Relaxed surfaces of TiSn2 (P6222)

Miller indices refer to the conventional cell with roughly a = 5.3 Å, c = 7.4 Å. A slab's termination, or an adsorbate's site, needn't be the most stable one. Unless it was free, the lattice is the bulk crystal's, which may come from another functional.

A (11-21) slab with N added as an adsorbate (1 N, 18 Sn and 9 Ti atoms), relaxed in RPBE with the first 15 atoms held:
28
Lattice="9.3544 0 0 4.5626 8.1662 0 0 0 20.7448" pbc="T T F"
Sn 7.379 5.355 6.236
Sn 5.914 8.112 6.166
Sn 6.883 0.672 6.368
Sn 4.107 5.755 6.486
Sn 2.772 2.526 6.592
Ti 9.147 2.65 6.71
Ti 5.567 3.236 6.845
Sn 10.372 5.224 6.924
Ti 8.797 7.822 7.018
Sn 8.888 0.601 8.726
Sn 7.407 3.483 8.964
Ti 5.85 6.134 8.986
Sn 5.448 1.168 9.122
Sn 3.726 4.104 9.122
Ti 11.54 6.728 9.122
Sn 2.473 0.65 9.249
Ti 10.26 3.265 9.26
Sn 8.837 6.08 9.542
Ti 7.339 1.54 11.218
Sn 4.181 7.094 11.305
Ti 3.56 1.797 11.624
Ti 7.064 6.978 11.64
Sn 5.493 4.119 11.69
Sn 11.469 4.632 11.798
Sn 10.06 1.739 12.115
Sn 8.416 4.244 12.12
Sn 10.203 7.574 12.128
N 3.498 0.163 12.494

A (11-21) slab with N added as an adsorbate (1 N, 18 Sn and 9 Ti atoms), relaxed in RPBE with the first 15 atoms held:
28
Lattice="9.3544 0 0 4.5626 8.1662 0 0 0 20.7448" pbc="T T F"
Sn 7.379 5.355 6.236
Sn 5.914 8.112 6.166
Sn 6.883 0.672 6.368
Sn 4.107 5.755 6.486
Sn 2.772 2.526 6.592
Ti 9.147 2.65 6.71
Ti 5.567 3.236 6.845
Sn 10.372 5.224 6.924
Ti 8.797 7.822 7.018
Sn 8.888 0.601 8.726
Sn 7.407 3.483 8.964
Ti 5.85 6.134 8.986
Sn 5.448 1.168 9.122
Sn 3.726 4.104 9.122
Ti 11.54 6.728 9.122
Ti 10.297 3.26 9.229
Sn 2.493 0.678 9.288
Sn 8.806 6.09 9.523
Ti 7.081 1.384 11.413
Sn 4 7.116 11.361
Ti 6.87 6.931 11.517
Ti 3.98 1.904 11.617
Sn 5.52 4.426 11.639
Sn 11.465 4.473 11.817
Sn 8.472 3.908 12.049
Sn 0.997 1.497 12.054
Sn 9.701 7.22 12.316
N 5.532 1.303 12.462

A (11-21) slab (18 Sn and 9 Ti atoms), relaxed in RPBE with the first 15 atoms held:
27
Lattice="9.3544 0 0 4.5626 8.1662 0 0 0 20.7448" pbc="T T F"
Sn 7.379 5.355 6.236
Sn 5.914 8.112 6.166
Sn 6.883 0.672 6.368
Sn 4.107 5.755 6.486
Sn 2.772 2.526 6.592
Ti 9.147 2.65 6.71
Ti 5.567 3.236 6.845
Sn 10.372 5.224 6.924
Ti 8.797 7.822 7.018
Sn 8.888 0.601 8.726
Sn 7.407 3.483 8.964
Ti 5.85 6.134 8.986
Sn 5.448 1.168 9.122
Sn 3.726 4.104 9.122
Ti 11.54 6.728 9.122
Sn 2.472 0.592 9.281
Ti 10.269 3.242 9.258
Sn 8.831 6.053 9.519
Ti 7.363 1.499 11.23
Sn 4.073 7.021 11.325
Ti 3.587 2.072 11.402
Ti 6.916 6.83 11.532
Sn 5.572 4.17 11.652
Sn 11.454 4.578 11.762
Sn 9.749 7.836 11.875
Sn 0.852 1.526 12.022
Sn 8.516 4.151 12.083
